Relaxed structures from a DFT study of MeOH adsorbed on α-cristobalite SiO2(101) with 4.9 F per nm²

They can include metastable forms and reference structures, such as a clean host or a free molecule. Learned potentials proposed many of the starting structures, and made any amorphous part.

A slab (CF8H12O57Si32), relaxed in r2SCAN+rVV10 with the first 40 atoms held:
110
Lattice="12.8567 0 0 -2.0524 12.6918 0 0 0 25" pbc="T T F"
H 7.08 2.814 5
H 3.353 5.987 5
H -0.375 9.16 5
H 8.755 12.333 5
H 1.73 0.184 5.474
H 10.859 3.357 5.474
H 7.132 6.53 5.474
H 3.405 9.703 5.474
O 5.86 1.102 6.332
O 2.133 4.275 6.332
O 11.262 7.448 6.332
O 7.535 10.621 6.332
Si 6.589 2.542 6.355
Si 2.862 5.715 6.355
Si -0.866 8.888 6.355
Si 8.264 12.061 6.355
Si 2.254 0.294 6.843
O 9.267 0.518 6.773
Si 11.383 3.467 6.843
O 5.539 3.691 6.773
Si 7.656 6.64 6.843
O 1.812 6.864 6.773
Si 3.929 9.813 6.843
O 10.941 10.037 6.773
O 0 2.816 6.898
O 9.129 5.989 6.898
O 5.402 9.162 6.898
O 1.675 12.335 6.898
Si 5.232 0.017 7.345
O 2.383 1.84 7.29
Si 1.505 3.19 7.345
O 11.512 5.013 7.29
Si 10.634 6.363 7.345
O 7.785 8.186 7.29
Si 6.907 9.536 7.345
O 4.058 11.358 7.29
O 7.806 2.577 7.414
O 4.078 5.75 7.414
O 0.351 8.923 7.414
O 9.48 12.096 7.414
Si 9.102 1.718 7.844
Si 5.376 4.891 7.846
Si 1.649 8.064 7.845
Si 10.778 11.238 7.845
O 10.408 2.671 7.867
O 6.68 5.846 7.866
O 2.953 9.02 7.866
O -0.773 12.191 7.865
O 5.276 0.651 8.832
O 1.539 3.81 8.837
O 10.655 6.999 8.833
O 6.942 10.17 8.829
O 8.885 1.127 9.33
O 5.18 4.293 9.332
O 1.456 7.465 9.329
O 10.576 10.648 9.33
Si 4.783 0.347 10.336
O 0.367 2.019 10.337
Si 1.034 3.486 10.336
O 9.44 5.22 10.294
Si 10.139 6.678 10.33
O 5.712 8.414 10.316
Si 6.442 9.855 10.328
O 2.047 11.578 10.342
O 11.044 0.629 10.758
Si 9.564 1.251 10.792
O 3.714 1.464 10.791
O 7.296 3.768 10.84
Si 5.822 4.423 10.811
O -0.042 4.602 10.784
O 3.572 6.938 10.841
Si 2.092 7.581 10.811
O 9.063 7.773 10.815
O -0.123 10.138 10.78
Si -1.62 10.743 10.803
O 5.381 10.984 10.782
Si 12.523 0.933 11.31
O 9.679 2.789 11.265
Si 8.798 4.131 11.289
O 5.961 5.969 11.252
Si 5.073 7.307 11.294
O 2.231 9.124 11.27
O 7.686 9.904 11.346
Si 1.362 10.475 11.291
O -1.516 12.275 11.302
O 6.031 0.416 11.361
O 2.274 3.567 11.367
O 11.384 6.71 11.357
O 8.642 0.428 11.834
Si 3.555 2.704 11.813
O 4.872 3.626 11.837
Si -0.188 5.849 11.799
O 1.132 6.769 11.816
Si 8.961 9.043 11.821
O 10.348 9.848 11.793
Si 5.25 12.226 11.799
F 8.805 4.719 12.748
F 12.503 1.558 12.754
F 5.075 7.88 12.759
F 1.325 11.037 12.76
F 3.327 2.158 13.264
F -0.41 5.315 13.255
F 8.723 8.528 13.282
F 5.034 11.695 13.26
O 8.934 11.757 13.333
H 8.074 12.137 13.533
H 10.65 11.238 14.282
C 9.683 11.664 14.546
H 9.846 12.649 14.992
H 9.195 11.005 15.268

A slab (CF8H12O57Si32), relaxed in r2SCAN+rVV10 with the first 40 atoms held:
110
Lattice="12.8567 0 0 -2.0524 12.6918 0 0 0 25" pbc="T T F"
H 7.08 2.814 5
H 3.353 5.987 5
H -0.375 9.16 5
H 8.755 12.333 5
H 1.73 0.184 5.474
H 10.859 3.357 5.474
H 7.132 6.53 5.474
H 3.405 9.703 5.474
O 5.86 1.102 6.332
O 2.133 4.275 6.332
O 11.262 7.448 6.332
O 7.535 10.621 6.332
Si 6.589 2.542 6.355
Si 2.862 5.715 6.355
Si -0.866 8.888 6.355
Si 8.264 12.061 6.355
Si 2.254 0.294 6.843
O 9.267 0.518 6.773
Si 11.383 3.467 6.843
O 5.539 3.691 6.773
Si 7.656 6.64 6.843
O 1.812 6.864 6.773
Si 3.929 9.813 6.843
O 10.941 10.037 6.773
O 0 2.816 6.898
O 9.129 5.989 6.898
O 5.402 9.162 6.898
O 1.675 12.335 6.898
Si 5.232 0.017 7.345
O 2.383 1.84 7.29
Si 1.505 3.19 7.345
O 11.512 5.013 7.29
Si 10.634 6.363 7.345
O 7.785 8.186 7.29
Si 6.907 9.536 7.345
O 4.058 11.358 7.29
O 7.806 2.577 7.414
O 4.078 5.75 7.414
O 0.351 8.923 7.414
O 9.48 12.096 7.414
Si 9.104 1.719 7.845
Si 5.375 4.891 7.844
Si 1.649 8.064 7.846
Si 10.778 11.238 7.845
O 10.409 2.672 7.865
O 6.68 5.845 7.866
O 2.953 9.019 7.866
O -0.775 12.193 7.866
O 5.268 0.652 8.829
O 1.549 3.824 8.832
O 10.668 6.982 8.837
O 6.927 10.172 8.833
O 8.901 1.128 9.329
O 5.159 4.3 9.331
O 1.453 7.466 9.332
O 10.585 10.638 9.329
Si 4.767 0.336 10.327
O 0.372 2.059 10.342
Si 1.056 3.52 10.336
O 9.497 5.192 10.34
Si 10.164 6.659 10.337
O 5.714 8.392 10.294
Si 6.412 9.851 10.33
O 1.985 11.586 10.315
O 11.06 0.618 10.778
Si 9.562 1.222 10.802
O 3.707 1.465 10.782
O 7.318 3.801 10.759
Si 5.838 4.423 10.793
O -0.013 4.637 10.791
O 3.57 6.941 10.84
Si 2.096 7.596 10.811
O 9.088 7.775 10.785
O -0.154 10.111 10.841
Si -1.635 10.754 10.811
O 5.335 10.945 10.816
O 6.011 0.385 11.346
Si 12.544 0.955 11.29
O 9.666 2.754 11.302
Si 8.797 4.105 11.311
O 5.953 5.962 11.265
Si 5.072 7.304 11.288
O 2.235 9.142 11.252
Si 1.346 10.48 11.294
O -1.495 12.296 11.27
O 2.303 3.588 11.362
O 11.405 6.741 11.367
O 7.657 9.883 11.357
O 8.674 0.328 11.792
Si 3.576 2.707 11.799
O 4.914 3.601 11.833
Si -0.171 5.877 11.813
O 1.146 6.798 11.837
Si 8.942 9.023 11.799
O 10.263 9.942 11.816
Si 5.234 12.215 11.821
F 5.079 7.892 12.748
F 12.505 1.517 12.76
F 8.777 4.725 12.757
F 1.349 11.054 12.758
F 3.362 2.175 13.26
O 7.259 2.221 13.34
F -0.399 5.331 13.264
F 8.72 8.489 13.256
F 4.996 11.701 13.283
H 6.397 2.589 13.557
H 8.996 1.72 14.26
C 8.025 2.123 14.542
H 8.173 3.103 15.002
H 7.557 1.443 15.259

A slab (CF8H12O57Si32), relaxed in r2SCAN+rVV10 with the first 40 atoms held:
110
Lattice="12.8567 0 0 -2.0524 12.6918 0 0 0 25" pbc="T T F"
H 7.08 2.814 5
H 3.353 5.987 5
H -0.375 9.16 5
H 8.755 12.333 5
H 1.73 0.184 5.474
H 10.859 3.357 5.474
H 7.132 6.53 5.474
H 3.405 9.703 5.474
O 5.86 1.102 6.332
O 2.133 4.275 6.332
O 11.262 7.448 6.332
O 7.535 10.621 6.332
Si 6.589 2.542 6.355
Si 2.862 5.715 6.355
Si -0.866 8.888 6.355
Si 8.264 12.061 6.355
Si 2.254 0.294 6.843
O 9.267 0.518 6.773
Si 11.383 3.467 6.843
O 5.539 3.691 6.773
Si 7.656 6.64 6.843
O 1.812 6.864 6.773
Si 3.929 9.813 6.843
O 10.941 10.037 6.773
O 0 2.816 6.898
O 9.129 5.989 6.898
O 5.402 9.162 6.898
O 1.675 12.335 6.898
Si 5.232 0.017 7.345
O 2.383 1.84 7.29
Si 1.505 3.19 7.345
O 11.512 5.013 7.29
Si 10.634 6.363 7.345
O 7.785 8.186 7.29
Si 6.907 9.536 7.345
O 4.058 11.358 7.29
O 7.806 2.577 7.414
O 4.078 5.75 7.414
O 0.351 8.923 7.414
O 9.48 12.096 7.414
Si 9.102 1.718 7.844
Si 5.376 4.891 7.846
Si 1.649 8.064 7.845
Si 10.778 11.238 7.845
O 10.408 2.671 7.867
O 6.68 5.846 7.866
O 2.953 9.02 7.866
O -0.773 12.191 7.865
O 5.276 0.651 8.832
O 1.539 3.81 8.837
O 10.655 7 8.833
O 6.942 10.171 8.829
O 8.886 1.127 9.33
O 5.179 4.293 9.331
O 1.456 7.465 9.329
O 10.577 10.647 9.329
Si 4.784 0.348 10.336
O 0.367 2.019 10.338
Si 1.034 3.486 10.336
O 9.441 5.22 10.293
Si 10.139 6.678 10.33
O 5.712 8.414 10.316
Si 6.442 9.855 10.327
O 2.048 11.579 10.342
O 11.045 0.629 10.759
Si 9.565 1.251 10.792
O 3.714 1.464 10.79
O 7.296 3.768 10.84
Si 5.822 4.423 10.81
O -0.042 4.602 10.784
O 3.573 6.938 10.84
Si 2.092 7.581 10.811
O 9.063 7.774 10.815
O -0.122 10.138 10.778
Si -1.619 10.742 10.802
O 5.382 10.985 10.782
Si 12.525 0.933 11.311
O 9.68 2.79 11.264
Si 8.798 4.132 11.288
O 5.962 5.969 11.251
Si 5.073 7.307 11.293
O 2.232 9.124 11.269
O 7.686 9.904 11.346
Si 1.363 10.474 11.29
O -1.514 12.275 11.3
O 6.031 0.417 11.361
O 2.274 3.568 11.367
O 11.384 6.71 11.357
O 8.642 0.429 11.834
Si 3.556 2.704 11.813
O 4.872 3.626 11.837
Si -0.187 5.85 11.798
O 1.133 6.769 11.816
Si 8.961 9.043 11.821
O 10.349 9.848 11.792
Si 5.251 12.227 11.799
F 8.806 4.72 12.747
F 12.508 1.555 12.756
F 5.075 7.88 12.758
F 1.324 11.036 12.76
F 3.328 2.158 13.264
F -0.409 5.315 13.255
F 8.723 8.529 13.282
F 5.036 11.695 13.26
O 8.937 11.752 13.333
H 8.074 12.127 13.535
H 10.644 11.21 14.284
C 9.684 11.652 14.546
H 9.86 12.635 14.99
H 9.187 11.002 15.27
